Relaxed structures: P63/m Nb3Se4(10-10) on P6/mmm TaB2(10-11)

3 cells of Nb3Se4(10-10) on 8 of TaB2(10-11), with [1-213] along [14-5-6]; the film is strained by +1.5% and −1.4% in the plane and +0.1% along its normal. The learned potential PET-MAD placed the film on the substrate, for up to three pairs of terminations. DFT then relaxed up to 6 Å on each side of the interface, with the rest of the substrate held and the rest of the film rigid, and the same atoms of each slab alone.

The interface (96 B, 36 Nb, 48 Se and 48 Ta atoms), relaxed in r2SCAN+rVV10:
228
Lattice="-6.1639 8.5047 0 -6.1639 -8.5047 0 0 0 43.2" pbc="T T F"
B -6.162 -6.666 7.214
B -7.703 -2.414 7.214
B -4.621 -2.414 7.214
B -9.244 1.838 7.214
B -6.162 1.838 7.214
B -3.08 1.838 7.214
B -7.703 6.091 7.214
B -4.621 6.091 7.214
B -7.704 -6.013 7.489
B -4.622 -6.013 7.489
B -9.245 -1.761 7.489
B -6.163 -1.761 7.489
B -3.081 -1.761 7.489
B -7.704 2.491 7.489
B -4.622 2.491 7.489
B -6.163 6.744 7.489
Ta -9.245 -4.194 7.62
Ta -6.163 -4.194 7.62
Ta -3.081 -4.194 7.62
Ta -10.786 0.058 7.62
Ta -7.704 0.058 7.62
Ta -4.622 0.058 7.62
Ta -1.54 0.058 7.62
Ta -6.163 4.311 7.62
B -7.704 -4.918 9.255
B -4.622 -4.918 9.255
B -9.245 -0.666 9.255
B -6.163 -0.666 9.255
B -3.081 -0.666 9.255
B -7.704 3.587 9.255
B -4.622 3.587 9.255
B -6.163 7.839 9.255
Ta -6.162 -6.734 9.611
Ta -7.703 -2.481 9.611
Ta -4.622 -2.481 9.611
Ta -9.244 1.771 9.611
Ta -6.162 1.771 9.611
Ta -3.08 1.771 9.611
Ta -7.703 6.023 9.611
Ta -4.621 6.023 9.611
B -6.164 -4.327 9.934
B -10.787 -0.075 9.934
B -7.705 -0.075 9.934
B -4.623 -0.075 9.934
B -1.541 -0.075 9.934
B -9.246 4.177 9.934
B -6.164 4.177 9.934
B -3.082 4.177 9.934
B -9.246 -3.18 11.325
B -6.164 -3.18 11.325
B -3.082 -3.18 11.325
B -10.787 1.072 11.325
B -7.705 1.072 11.325
B -4.623 1.073 11.325
B -1.541 1.073 11.325
B -6.164 5.325 11.325
Ta -7.705 -5.023 11.668
Ta -4.623 -5.023 11.668
Ta -9.245 -0.771 11.668
Ta -6.163 -0.771 11.668
Ta -3.082 -0.771 11.668
Ta -7.705 3.481 11.668
Ta -4.623 3.481 11.668
Ta -6.163 7.734 11.668
B -6.164 -6.873 12.016
B -7.705 -2.621 12.016
B -4.623 -2.62 12.016
B -9.246 1.632 12.016
B -6.164 1.632 12.016
B -3.082 1.632 12.016
B -7.705 5.884 12.016
B -4.623 5.884 12.016
B -6.164 -5.756 13.402
B -10.787 -1.504 13.402
B -7.705 -1.504 13.402
B -4.623 -1.504 13.402
B -1.541 -1.504 13.402
B -9.246 2.749 13.402
B -6.164 2.749 13.402
B -3.082 2.749 13.402
Ta -9.244 -3.351 13.737
Ta -6.163 -3.346 13.733
Ta -3.086 -3.349 13.745
Ta -10.787 0.901 13.742
Ta -7.707 0.902 13.742
Ta -4.622 0.894 13.742
Ta -1.541 0.907 13.739
Ta -6.164 5.147 13.748
B -7.706 -5.198 14.103
B -4.622 -5.199 14.103
B -9.252 -0.948 14.103
B -6.164 -0.947 14.105
B -3.08 -0.95 14.094
B -7.707 3.302 14.111
B -4.624 3.297 14.119
B -6.159 7.559 14.094
B -6.157 -8.298 15.479
B -7.707 -4.041 15.475
B -4.612 -4.047 15.495
B -9.251 0.208 15.49
B -6.166 0.213 15.492
B -3.074 0.206 15.459
B -7.706 4.449 15.506
B -4.628 4.456 15.502
Ta -6.165 -5.875 15.815
Ta -10.791 -1.635 15.81
Ta -7.702 -1.629 15.807
Ta -4.618 -1.63 15.821
Ta -1.536 -1.644 15.776
Ta -9.257 2.607 15.815
Ta -6.158 2.613 15.829
Ta -3.079 2.599 15.852
B -7.713 0.792 16.149
B -9.259 -3.466 16.169
B -6.145 -3.474 16.166
B -3.091 -3.474 16.195
B -10.796 0.794 16.178
B -4.616 0.776 16.187
B -1.528 0.785 16.155
B -6.163 5.038 16.182
B -6.159 -2.312 17.612
B -4.631 1.891 17.734
B -1.54 1.914 17.732
Ta -6.15 -8.435 17.801
Ta -7.7 -4.129 17.777
B -9.259 -2.331 17.804
B -3.083 -2.35 17.762
Ta -3.02 0.038 17.787
Ta -9.254 0.103 17.797
Ta -6.201 0.093 17.82
Ta -7.698 4.32 17.816
Ta -4.629 4.342 17.825
Ta -4.611 -4.159 17.909
B -10.801 1.922 17.898
B -7.713 1.906 18.034
B -6.147 6.137 17.998
B -1.536 -1.774 18.181
B -10.777 -1.715 18.234
B -7.714 -1.717 18.195
B -4.636 -1.696 18.236
B -9.252 2.526 18.214
B -6.207 -5.993 18.335
B -6.148 2.493 18.28
B -3.103 2.458 18.307
Nb -6.32 -2.24 20.044
Nb -4.425 0.845 20.1
Nb -8.32 -5.106 20.275
Se -2.338 -0.691 20.549
Se -4.285 -3.743 20.621
Se -6.271 -6.612 20.785
Se -6.435 -0.034 21.448
Se -8.407 -2.855 21.503
Se -4.362 2.945 21.577
Nb -4.318 -1.48 21.979
Nb -6.32 -4.38 22.095
Nb -2.277 1.359 22.088
Se -4.395 -5.663 23.535
Se -2.374 -2.795 23.493
Se -0.323 0.008 23.515
Se -7.936 -5.358 24.009
Se -5.873 -2.517 23.955
Se -9.07 -0.284 24.004
Se -3.864 0.307 23.962
Se -7.006 2.551 24.003
Se -4.947 5.397 24.015
Nb -8.567 -2.778 24.364
Nb -6.539 0.046 24.369
Nb -4.473 2.898 24.378
Nb -11.117 1.069 25.312
Nb -9.044 3.933 25.308
Nb -7.012 6.747 25.309
Nb -5.792 -4.725 25.535
Nb -3.737 -1.89 25.535
Nb -1.683 0.945 25.535
Nb -8.326 -0.842 26.462
Nb -6.271 1.993 26.462
Nb -4.216 4.828 26.462
Se -7.837 -3.342 26.812
Se -5.782 -0.507 26.812
Se -3.728 2.328 26.812
Se -11.029 -1.1 26.867
Se -8.974 1.735 26.867
Se -6.919 4.57 26.867
Se -6.31 -6.508 27.338
Se -4.255 -3.673 27.338
Se -2.2 -0.838 27.338
Nb -10.545 0.686 28.847
Nb -8.49 3.521 28.847
Nb -6.435 6.356 28.847
Se -8.442 -0.772 29.262
Se -6.388 2.063 29.262
Se -4.333 4.898 29.262
Se -4.372 -5.676 30.29
Se -2.317 -2.842 30.29
Se -0.263 -0.007 30.29
Nb -10.485 -1.463 30.708
Nb -8.43 1.372 30.708
Nb -6.376 4.207 30.708
Se -8.611 -2.737 32.318
Se -6.557 0.098 32.318
Se -4.502 2.933 32.318
Se -7.119 -5.866 32.585
Se -5.064 -3.031 32.585
Se -3.009 -0.196 32.585
Se -10.066 0.374 32.676
Se -8.012 3.209 32.676
Se -5.957 6.044 32.676
Nb -4.554 -5.553 32.998
Nb -2.499 -2.718 32.998
Nb -0.445 0.117 32.998
Nb -7.077 -1.682 34.122
Nb -5.022 1.152 34.122
Nb -2.968 3.987 34.122
Nb -10.02 -1.781 34.268
Nb -7.965 1.054 34.268
Nb -5.911 3.889 34.268
Nb -6.453 -6.357 34.972
Nb -4.398 -3.522 34.972
Nb -2.343 -0.687 34.972
Se -10.106 2.5 35.53
Se -8.051 5.335 35.53
Se -5.997 8.17 35.53
Se -6.958 -3.873 35.73
Se -4.903 -1.038 35.73
Se -2.849 1.797 35.73
Se -8.495 -0.722 36.048
Se -6.44 2.113 36.048
Se -4.385 4.948 36.048

The strained slab of P63/m Nb3Se4(10-10) alone (36 Nb and 48 Se atoms), relaxed in r2SCAN+rVV10:
84
Lattice="-6.1639 8.5047 0 -6.1639 -8.5047 0 0 0 28.8" pbc="T T F"
Nb -8.38 -5.014 6.483
Nb -6.326 -2.179 6.483
Nb -4.271 0.656 6.484
Se -6.364 -6.454 6.632
Se -4.31 -3.619 6.631
Se -2.255 -0.784 6.632
Se -8.476 -2.789 7.764
Se -6.422 0.045 7.764
Se -4.367 2.881 7.764
Nb -6.331 -4.317 8.148
Nb -4.277 -1.483 8.148
Nb -2.222 1.353 8.148
Se -4.416 -5.621 9.717
Se -2.362 -2.786 9.717
Se -0.307 0.049 9.717
Se -7.928 -5.34 10.186
Se -5.874 -2.505 10.186
Se -9.05 -0.261 10.235
Se -3.819 0.33 10.186
Se -6.996 2.574 10.235
Se -4.941 5.409 10.235
Nb -8.569 -2.76 10.611
Nb -6.514 0.075 10.611
Nb -4.46 2.91 10.611
Nb -11.103 1.107 11.517
Nb -9.049 3.942 11.517
Nb -6.994 6.777 11.517
Nb -5.777 -4.701 11.76
Nb -3.722 -1.866 11.76
Nb -1.668 0.969 11.76
Nb -8.311 -0.817 12.688
Nb -6.256 2.018 12.688
Nb -4.202 4.852 12.688
Se -7.822 -3.317 13.038
Se -5.768 -0.482 13.038
Se -3.713 2.353 13.038
Se -11.014 -1.075 13.093
Se -8.959 1.76 13.093
Se -6.905 4.595 13.093
Se -6.295 -6.484 13.564
Se -4.24 -3.649 13.564
Se -2.186 -0.814 13.564
Nb -10.53 0.71 15.073
Nb -8.475 3.545 15.073
Nb -6.42 6.38 15.073
Se -8.428 -0.747 15.488
Se -6.373 2.088 15.488
Se -4.318 4.923 15.488
Se -4.357 -5.652 16.516
Se -2.303 -2.817 16.516
Se -0.248 0.018 16.516
Nb -10.47 -1.438 16.934
Nb -8.415 1.397 16.934
Nb -6.361 4.231 16.934
Se -8.596 -2.712 18.544
Se -6.542 0.123 18.544
Se -4.487 2.957 18.544
Se -7.104 -5.841 18.81
Se -5.049 -3.006 18.81
Se -2.994 -0.171 18.81
Se -10.052 0.399 18.901
Se -7.997 3.234 18.901
Se -5.942 6.069 18.901
Nb -4.539 -5.528 19.224
Nb -2.485 -2.693 19.224
Nb -0.43 0.142 19.224
Nb -7.062 -1.658 20.348
Nb -5.008 1.177 20.348
Nb -2.953 4.012 20.348
Nb -10.005 -1.756 20.494
Nb -7.951 1.079 20.494
Nb -5.896 3.913 20.494
Nb -6.438 -6.332 21.198
Nb -4.383 -3.498 21.198
Nb -2.329 -0.663 21.198
Se -10.091 2.525 21.756
Se -8.037 5.36 21.756
Se -5.982 8.195 21.756
Se -6.943 -3.849 21.956
Se -4.888 -1.014 21.956
Se -2.834 1.821 21.956
Se -8.48 -0.698 22.274
Se -6.425 2.137 22.274
Se -4.37 4.972 22.274

The interface (96 B, 36 Nb, 48 Se and 48 Ta atoms), relaxed in r2SCAN+rVV10:
228
Lattice="-6.1639 8.5047 0 -6.1639 -8.5047 0 0 0 43.2" pbc="T T F"
B -6.162 -6.666 7.239
B -7.703 -2.414 7.239
B -4.621 -2.414 7.239
B -9.244 1.838 7.239
B -6.162 1.838 7.239
B -3.08 1.838 7.239
B -7.703 6.091 7.239
B -4.621 6.091 7.239
B -7.704 -6.013 7.515
B -4.622 -6.013 7.515
B -9.245 -1.761 7.515
B -6.163 -1.761 7.515
B -3.081 -1.761 7.515
B -7.704 2.491 7.515
B -4.622 2.491 7.515
B -6.163 6.744 7.515
Ta -9.245 -4.194 7.645
Ta -6.163 -4.194 7.645
Ta -3.081 -4.194 7.645
Ta -10.786 0.058 7.645
Ta -7.704 0.058 7.645
Ta -4.622 0.058 7.645
Ta -1.54 0.058 7.645
Ta -6.163 4.311 7.645
B -7.704 -4.918 9.281
B -4.622 -4.918 9.281
B -9.245 -0.666 9.281
B -6.163 -0.666 9.281
B -3.081 -0.666 9.281
B -7.704 3.587 9.281
B -4.622 3.587 9.281
B -6.163 7.839 9.281
Ta -6.162 -6.734 9.636
Ta -7.703 -2.481 9.636
Ta -4.622 -2.481 9.636
Ta -9.244 1.771 9.636
Ta -6.162 1.771 9.636
Ta -3.08 1.771 9.636
Ta -7.703 6.023 9.636
Ta -4.621 6.023 9.636
B -6.164 -4.327 9.959
B -10.787 -0.075 9.959
B -7.705 -0.075 9.959
B -4.623 -0.075 9.959
B -1.541 -0.075 9.959
B -9.246 4.177 9.959
B -6.164 4.177 9.959
B -3.082 4.177 9.959
B -9.246 -3.18 11.351
B -6.164 -3.18 11.351
B -3.082 -3.18 11.351
B -10.787 1.072 11.351
B -7.705 1.072 11.351
B -4.623 1.073 11.351
B -1.541 1.073 11.351
B -6.164 5.325 11.351
Ta -7.705 -5.023 11.693
Ta -4.623 -5.023 11.693
Ta -9.245 -0.771 11.693
Ta -6.163 -0.771 11.693
Ta -3.082 -0.771 11.693
Ta -7.705 3.481 11.693
Ta -4.623 3.481 11.693
Ta -6.163 7.734 11.693
B -6.164 -6.873 12.042
B -7.705 -2.621 12.042
B -4.623 -2.62 12.042
B -9.246 1.632 12.042
B -6.164 1.632 12.042
B -3.082 1.632 12.042
B -7.705 5.884 12.042
B -4.623 5.884 12.042
B -6.164 -5.756 13.427
B -10.787 -1.504 13.427
B -7.705 -1.504 13.427
B -4.623 -1.504 13.427
B -1.541 -1.504 13.427
B -9.246 2.749 13.427
B -6.164 2.749 13.427
B -3.082 2.749 13.427
Ta -9.249 -3.35 13.756
Ta -6.162 -3.354 13.753
Ta -3.081 -3.365 13.762
Ta -10.783 0.894 13.769
Ta -7.701 0.903 13.762
Ta -4.623 0.898 13.775
Ta -1.545 0.896 13.764
Ta -6.167 5.14 13.767
B -7.705 -5.198 14.119
B -4.627 -5.197 14.12
B -9.244 -0.94 14.115
B -6.159 -0.94 14.12
B -3.081 -0.945 14.133
B -7.698 3.307 14.128
B -4.623 3.304 14.129
B -6.168 7.564 14.119
B -6.17 -8.291 15.511
B -7.704 -4.039 15.493
B -4.625 -4.043 15.498
B -9.246 0.204 15.506
B -6.16 0.206 15.529
B -3.078 0.209 15.53
B -7.703 4.452 15.531
B -4.625 4.455 15.516
Ta -6.165 -5.881 15.815
Ta -10.794 -1.634 15.803
Ta -7.702 -1.629 15.812
Ta -4.627 -1.633 15.822
Ta -1.54 -1.639 15.827
Ta -9.257 2.601 15.813
Ta -3.078 2.628 15.823
Ta -6.148 2.6 15.863
B -9.245 -3.486 16.21
B -6.165 -3.477 16.204
B -3.087 -3.474 16.2
B -10.801 0.776 16.215
B -7.703 0.777 16.21
B -4.612 0.785 16.234
B -1.533 0.796 16.23
B -6.16 5.024 16.218
B -10.784 1.894 17.738
Ta -4.606 -4.163 17.826
B -3.083 -2.364 17.777
B -9.254 -2.342 17.766
B -6.146 -2.336 17.813
Ta -3.078 0.056 17.836
B -7.708 1.884 17.835
B -4.608 1.909 17.813
B -1.539 1.917 17.807
B -6.17 6.136 17.767
Ta -7.708 -4.132 17.854
Ta -0.033 0.031 17.864
Ta -9.264 0.054 17.864
Ta -6.16 0.067 17.906
Ta -7.717 4.296 17.854
Ta -4.637 4.353 17.898
B -10.802 -1.749 18.147
B -7.703 -1.714 18.155
B -4.597 -1.739 18.246
B -9.257 2.504 18.189
B -1.548 -1.842 18.266
B -6.16 2.499 18.258
B -6.144 -6.033 18.363
B -3.065 2.475 18.441
Se -5.717 -6.025 20.498
Se -7.734 -3.359 20.455
Se -9.623 -0.289 20.484
Se -0.895 -0.56 20.612
Se -5.054 4.953 20.642
Se -3.103 2.147 20.668
Se -4.133 -2.925 20.808
Se -6.206 -0.067 20.753
Se -8.253 2.87 20.877
Nb -3.652 -0.422 21.17
Nb -5.745 2.464 21.234
Nb -7.74 5.393 21.191
Nb -8.178 -1.512 22.17
Nb -10.303 1.444 22.178
Nb -6.208 -4.282 22.255
Nb -11.137 -1.361 22.281
Nb -7.132 -6.992 22.363
Nb -9.148 -4.22 22.386
Nb -3.372 -2.359 23.271
Nb -5.473 0.488 23.267
Nb -7.511 3.342 23.318
Se -2.933 0.145 23.604
Se -6.99 5.838 23.625
Se -4.038 -4.915 23.737
Se -6.084 -2.083 23.723
Se -8.153 0.739 23.703
Se -4.983 2.973 23.666
Se -9.643 -2.383 24.134
Se -11.696 0.425 24.106
Se -7.613 -5.244 24.207
Nb -5.631 -3.896 25.667
Nb -7.686 -1.061 25.667
Nb -9.74 1.774 25.667
Se -3.529 -2.439 26.082
Se -5.583 0.396 26.082
Se -7.638 3.231 26.082
Se -5.623 -6.038 27.11
Se -7.677 -3.204 27.11
Se -9.732 -0.369 27.11
Nb -3.517 -4.582 27.527
Nb -5.571 -1.748 27.527
Nb -7.626 1.087 27.527
Se -3.637 -0.431 29.036
Se -5.692 2.404 29.036
Se -7.747 5.239 29.036
Se -5.088 -3.531 29.503
Se -7.142 -0.696 29.503
Se -9.197 2.139 29.503
Se -2.112 2.731 29.562
Se -4.167 5.566 29.562
Se -6.222 8.401 29.562
Nb -5.733 -6.111 29.911
Nb -7.788 -3.276 29.911
Nb -9.842 -0.441 29.911
Nb -2.105 -1.487 30.837
Nb -4.16 1.348 30.837
Nb -6.214 4.182 30.837
Nb -4.981 -1.348 31.069
Nb -7.036 1.487 31.069
Nb -9.09 4.321 31.069
Nb -7.521 -5.218 31.986
Nb -9.575 -2.383 31.986
Nb -11.63 0.452 31.986
Se -4.978 -5.549 32.337
Se -7.033 -2.714 32.337
Se -9.088 0.121 32.337
Se -1.998 0.711 32.401
Se -4.053 3.546 32.401
Se -6.107 6.38 32.401
Se -3.447 -2.405 32.871
Se -5.502 0.43 32.871
Se -7.557 3.265 32.871
Nb -1.529 -1.099 34.387
Nb -3.583 1.736 34.387
Nb -5.638 4.571 34.387
Se -7.606 -5.236 34.808
Se -9.66 -2.401 34.808
Se -11.715 0.434 34.808
Se -3.563 -0.408 35.91
Se -5.618 2.427 35.91
Se -7.673 5.262 35.91
Nb -1.556 1.03 36.071
Nb -3.611 3.865 36.071
Nb -5.666 6.7 36.071

The strained slab of P63/m Nb3Se4(10-10) alone (36 Nb and 48 Se atoms), relaxed in r2SCAN+rVV10:
84
Lattice="-6.1639 8.5047 0 -6.1639 -8.5047 0 0 0 28.8" pbc="T T F"
Se -5.599 -6.003 6.537
Se -7.653 -3.169 6.537
Se -9.708 -0.334 6.537
Se -0.939 -0.626 6.84
Se -2.994 2.209 6.839
Se -5.048 5.044 6.84
Se -3.955 -2.767 7.027
Se -6.01 0.068 7.026
Se -8.064 2.903 7.026
Nb -3.494 -0.28 7.577
Nb -5.548 2.555 7.577
Nb -7.603 5.39 7.577
Nb -6.077 -4.198 8.31
Nb -8.13 -1.364 8.31
Nb -10.185 1.471 8.31
Nb -7.032 -6.965 8.454
Nb -9.085 -4.131 8.454
Nb -11.14 -1.296 8.454
Nb -3.334 -2.29 9.558
Nb -5.389 0.545 9.558
Nb -7.443 3.38 9.557
Se -3.986 -4.876 9.899
Se -6.041 -2.041 9.899
Se -8.096 0.794 9.899
Se -2.837 0.22 10.002
Se -4.892 3.055 10.002
Se -6.947 5.89 10.002
Se -7.499 -5.153 10.256
Se -9.554 -2.318 10.255
Se -11.609 0.517 10.255
Nb -5.631 -3.884 11.87
Nb -7.686 -1.049 11.87
Nb -9.74 1.786 11.87
Se -3.529 -2.426 12.286
Se -5.583 0.409 12.286
Se -7.638 3.244 12.286
Se -5.622 -6.026 13.313
Se -7.677 -3.191 13.313
Se -9.732 -0.356 13.313
Nb -3.517 -4.57 13.731
Nb -5.571 -1.735 13.731
Nb -7.626 1.1 13.731
Se -3.637 -0.419 15.24
Se -5.692 2.416 15.24
Se -7.747 5.251 15.24
Se -5.088 -3.518 15.707
Se -7.142 -0.683 15.707
Se -9.197 2.151 15.707
Se -2.112 2.744 15.765
Se -4.167 5.579 15.765
Se -6.221 8.414 15.765
Nb -5.733 -6.098 16.114
Nb -7.787 -3.263 16.114
Nb -9.842 -0.428 16.114
Nb -2.105 -1.475 17.041
Nb -4.16 1.36 17.041
Nb -6.214 4.195 17.041
Nb -4.981 -1.336 17.272
Nb -7.035 1.499 17.272
Nb -9.09 4.334 17.272
Nb -7.52 -5.206 18.19
Nb -9.575 -2.371 18.19
Nb -11.63 0.464 18.19
Se -4.978 -5.537 18.54
Se -7.033 -2.702 18.54
Se -9.088 0.133 18.54
Se -1.998 0.723 18.604
Se -4.053 3.558 18.604
Se -6.107 6.393 18.604
Se -3.447 -2.393 19.075
Se -5.502 0.442 19.075
Se -7.557 3.277 19.075
Nb -1.529 -1.087 20.591
Nb -3.583 1.748 20.591
Nb -5.638 4.583 20.591
Se -7.606 -5.224 21.012
Se -9.66 -2.389 21.012
Se -11.715 0.446 21.012
Se -3.563 -0.395 22.113
Se -5.618 2.44 22.113
Se -7.673 5.275 22.113
Nb -1.556 1.043 22.275
Nb -3.611 3.878 22.275
Nb -5.665 6.713 22.275
